Relaxed surfaces of TiTa3C4 (Pm-3m)

Miller indices refer to the conventional cell with roughly a = 4.4 Å. A slab's termination, or an adsorbate's site, needn't be the most stable one. Unless it was free, the lattice is the bulk crystal's, which may come from another functional.

A (100) slab with H added as an adsorbate (16 C, 1 H, 12 Ta and 4 Ti atoms), relaxed in RPBE with the first 16 atoms held:
33
Lattice="4.4657 4.4657 0 -4.4657 4.4657 0 0 0 21.5986" pbc="T T F"
C 0 0 6.134
C -2.233 2.233 6.132
C 2.233 2.233 6.132
C 0 4.466 6.134
Ta 0 2.233 6.342
Ta -2.233 4.466 6.342
Ta 2.233 4.466 6.342
Ta 0 6.699 6.342
Ti 0 0 8.433
Ta -2.233 2.233 8.433
C 0 2.233 8.433
Ta 2.233 2.233 8.433
C -2.233 4.466 8.433
Ti 0 4.466 8.433
C 2.233 4.466 8.433
C 0 6.699 8.433
Ta 0.042 2.233 10.612
Ta 2.233 4.424 10.612
Ta -2.233 4.507 10.612
Ta -0.042 6.698 10.612
C 0 0 10.682
C -2.233 2.233 10.683
C 2.233 2.233 10.692
C 0 4.466 10.681
Ta -2.232 2.234 12.746
Ti 0 0 12.777
Ti 0.001 4.466 12.777
C -0.013 2.232 12.904
C -2.234 4.453 12.904
C 2.232 4.479 12.905
C 0.014 6.698 12.905
Ta 2.233 2.233 12.963
H 2.232 2.232 14.784

A (100) slab with H added as an adsorbate (16 C, 1 H, 12 Ta and 4 Ti atoms), relaxed in RPBE with the first 16 atoms held:
33
Lattice="4.4657 4.4657 0 -4.4657 4.4657 0 0 0 21.5986" pbc="T T F"
C 0 2.233 6.16
C -2.233 4.466 6.16
C 2.233 4.466 6.16
C 0 6.699 6.16
Ti 0 0 6.318
Ta -2.233 2.233 6.323
Ta 2.233 2.233 6.323
Ti 0 4.466 6.318
C 0 0 8.433
C -2.233 2.233 8.433
Ta 0 2.233 8.433
C 2.233 2.233 8.433
Ta -2.233 4.466 8.433
C 0 4.466 8.433
Ta 2.233 4.466 8.433
Ta 0 6.699 8.433
Ti 0 0.043 10.603
Ta -2.184 2.233 10.604
Ta 2.184 2.233 10.604
Ti 0 4.423 10.603
C 0 2.233 10.674
C -2.233 4.466 10.692
C 2.233 4.466 10.692
C 0 6.699 10.674
Ta 0 6.699 12.718
Ta -2.233 4.466 12.758
Ta 2.233 4.466 12.758
Ta 0 2.233 12.941
C 0 4.48 12.922
C -2.22 6.699 12.928
C 2.22 6.699 12.928
C 0 8.917 12.922
H 0 2.233 14.77

A (100) slab with N added as an adsorbate (16 C, 1 N, 12 Ta and 4 Ti atoms), relaxed in RPBE with the first 16 atoms held:
33
Lattice="4.4657 4.4657 0 -4.4657 4.4657 0 0 0 21.5986" pbc="T T F"
C 0 0 6.134
C -2.233 2.233 6.132
C 2.233 2.233 6.132
C 0 4.466 6.134
Ta 0 2.233 6.342
Ta -2.233 4.466 6.342
Ta 2.233 4.466 6.342
Ta 0 6.699 6.342
Ti 0 0 8.433
Ta -2.233 2.233 8.433
C 0 2.233 8.433
Ta 2.233 2.233 8.433
C -2.233 4.466 8.433
Ti 0 4.466 8.433
C 2.233 4.466 8.433
C 0 6.699 8.433
Ta 0.018 2.246 10.602
Ta -2.214 4.481 10.556
Ta 2.227 4.459 10.591
Ta -0.014 6.69 10.636
C -2.228 2.238 10.675
C 2.229 2.241 10.694
C -4.459 4.47 10.658
C 0.004 4.464 10.673
Ti 4.437 4.451 12.746
Ta 2.226 6.658 12.75
Ta 2.208 2.299 12.831
Ti 0.025 4.454 12.83
C 0.061 6.769 12.838
C 0.021 2.225 12.932
C 2.233 4.46 12.929
C -2.249 4.366 13.287
N -1.552 5.165 14.079

A (100) slab with N added as an adsorbate (16 C, 1 N, 12 Ta and 4 Ti atoms), relaxed in RPBE with the first 16 atoms held:
33
Lattice="4.4657 4.4657 0 -4.4657 4.4657 0 0 0 21.5986" pbc="T T F"
C 0 2.233 6.16
C -2.233 4.466 6.16
C 2.233 4.466 6.16
C 0 6.699 6.16
Ti 0 0 6.318
Ta -2.233 2.233 6.323
Ta 2.233 2.233 6.323
Ti 0 4.466 6.318
C 0 0 8.433
C -2.233 2.233 8.433
Ta 0 2.233 8.433
C 2.233 2.233 8.433
Ta -2.233 4.466 8.433
C 0 4.466 8.433
Ta 2.233 4.466 8.433
Ta 0 6.699 8.433
Ti -0.016 0.016 10.619
Ta -2.21 2.21 10.57
Ta 2.223 2.243 10.586
Ti 0.015 4.451 10.595
C 0.007 2.238 10.682
C -2.231 4.458 10.669
C 2.228 4.459 10.682
C 0.008 6.697 10.669
Ta -2.247 4.496 12.727
Ta -0.031 6.713 12.727
Ta 0.034 2.25 12.811
C -4.418 4.418 12.816
Ta 2.216 4.431 12.811
C 2.222 2.243 12.939
C 0.001 4.465 12.978
C -2.312 2.312 13.328
N -1.541 1.541 14.114

A (100) slab (16 C, 12 Ta and 4 Ti atoms), relaxed in RPBE with the first 16 atoms held:
32
Lattice="4.4657 4.4657 0 -4.4657 4.4657 0 0 0 21.5986" pbc="T T F"
C 0 0 6.134
C -2.233 2.233 6.132
C 2.233 2.233 6.132
C 0 4.466 6.134
Ta 0 2.233 6.342
Ta -2.233 4.466 6.342
Ta 2.233 4.466 6.342
Ta 0 6.699 6.342
Ti 0 0 8.433
Ta -2.233 2.233 8.433
C 0 2.233 8.433
Ta 2.233 2.233 8.433
C -2.233 4.466 8.433
Ti 0 4.466 8.433
C 2.233 4.466 8.433
C 0 6.699 8.433
Ta 0 2.233 10.598
Ta -2.233 4.466 10.598
Ta 2.233 4.466 10.598
Ta 0 6.698 10.598
C 0 0 10.669
C -2.233 2.233 10.693
C 2.233 2.233 10.693
C 0 4.466 10.669
Ti 0 0 12.756
Ta -2.233 2.233 12.769
Ta 2.233 2.233 12.769
Ti 0 4.466 12.756
C 0 2.233 12.915
C -2.233 4.466 12.915
C 2.233 4.466 12.915
C 0 6.699 12.915
